Relaxed surfaces of InAs (Fm-3m)

Miller indices refer to the conventional cell with roughly a = 5.8 Å. A slab's termination, or an adsorbate's site, needn't be the most stable one. Unless it was free, the lattice is the bulk crystal's, which may come from another functional.

A (100) slab (5 As and 5 In atoms), relaxed in r2SCAN:
10
Lattice="4.0197 0 0 0 4.0197 0 0 0 25.7093" pbc="T T F"
As 0 0 7.122
In 2.01 2.01 7.299
In 0 0 9.943
As 2.01 2.01 10.095
As 0 0 12.855
In 2.01 2.01 12.855
As 2.01 2.01 15.614
In 0 0 15.766
In 2.01 2.01 18.41
As 0 0 18.587

A (210) slab (12 As and 12 In atoms), relaxed in r2SCAN:
24
Lattice="5.6846 0 0 -2.8423 6.3556 0 0 0 28.3224" pbc="T T F"
As 2.842 4.023 7.109
In 0 3.954 7.356
As 2.842 0.042 8.511
In 2.842 6.235 8.608
In 2.842 2.666 9.526
As 0 2.397 9.619
In 0 5.14 10.96
As 2.842 4.988 11.111
As 2.842 1.253 12.249
In 0 1.248 12.268
As 0 3.784 13.45
In 2.842 3.782 13.604
In 2.842 0.032 14.718
As 0 0.029 14.872
In 0 2.565 16.055
As 2.842 2.56 16.073
As 0 5.181 17.211
In 2.842 5.029 17.362
As 0 1.417 18.703
In 2.842 1.147 18.797
In 0 3.934 19.714
As 2.842 3.771 19.811
In 2.842 6.215 20.967
As 0 6.146 21.214

A (311) slab (18 As and 18 In atoms), relaxed in r2SCAN with the first 18 atoms held:
36
Lattice="6.9622 0 0 2.3207 7.697 0 0 0 29.7659" pbc="T T F"
In 2.321 3.499 11.455
In 3.481 7.347 11.455
As 3.481 1.05 12.312
As 4.641 4.898 12.312
In 5.802 2.449 13.169
In 6.962 6.298 13.169
As 0 0 14.026
As 1.16 3.849 14.026
In 2.321 1.399 14.883
In 3.481 5.248 14.883
As 4.641 2.799 15.74
As 5.802 6.647 15.74
In 5.802 0.35 16.597
In 6.962 4.198 16.597
As 1.16 1.749 17.454
As 2.321 5.598 17.454
In 3.481 3.149 18.311
In 4.641 6.997 18.311
As 7.353 3.915 6.588
In 1.245 1.893 8.113
In 2.057 5.277 8.13
In 5.64 4.707 8.476
As 4.028 6.928 8.595
As 3.609 2.975 9.03
In 4.759 0.703 9.99
As 7.429 5.725 10.313
As 7.05 1.949 10.574
As 4.554 0.85 19.192
As 6.495 4.771 19.453
In 6.845 2.096 19.776
As 3.353 7.521 20.736
As 2.934 3.568 21.171
In 8.285 5.789 21.29
In 4.905 5.219 21.636
In 3.396 0.906 21.653
As 6.572 6.581 23.178

A (110) slab (16 As and 16 In atoms), relaxed in r2SCAN:
32
Lattice="5.6846 0 0 0 8.0393 0 0 0 30.4186" pbc="T T F"
As 2.842 4.02 7.22
In 0 4.02 7.442
As 0 1.962 9.212
In 2.842 2.199 9.245
In 2.842 5.841 9.245
As 0 6.077 9.212
As 2.842 0 10.91
In 0 4.02 11.092
In 0 0 11.221
As 2.842 4.02 11.353
As 0 2.008 13.181
In 2.842 1.973 13.211
As 0 6.031 13.181
In 2.842 6.066 13.211
As 2.842 0 15.14
In 0 0 15.191
In 0 4.02 15.228
As 2.842 4.02 15.279
As 0 2.012 17.238
In 2.842 2.046 17.208
As 0 6.028 17.238
In 2.842 5.993 17.208
As 2.842 0 19.066
In 0 4.02 19.197
In 0 0 19.327
As 2.842 4.02 19.508
In 2.842 1.821 21.173
As 0 2.057 21.206
As 0 5.982 21.206
In 2.842 6.218 21.173
In 0 0 22.977
As 2.842 0 23.198
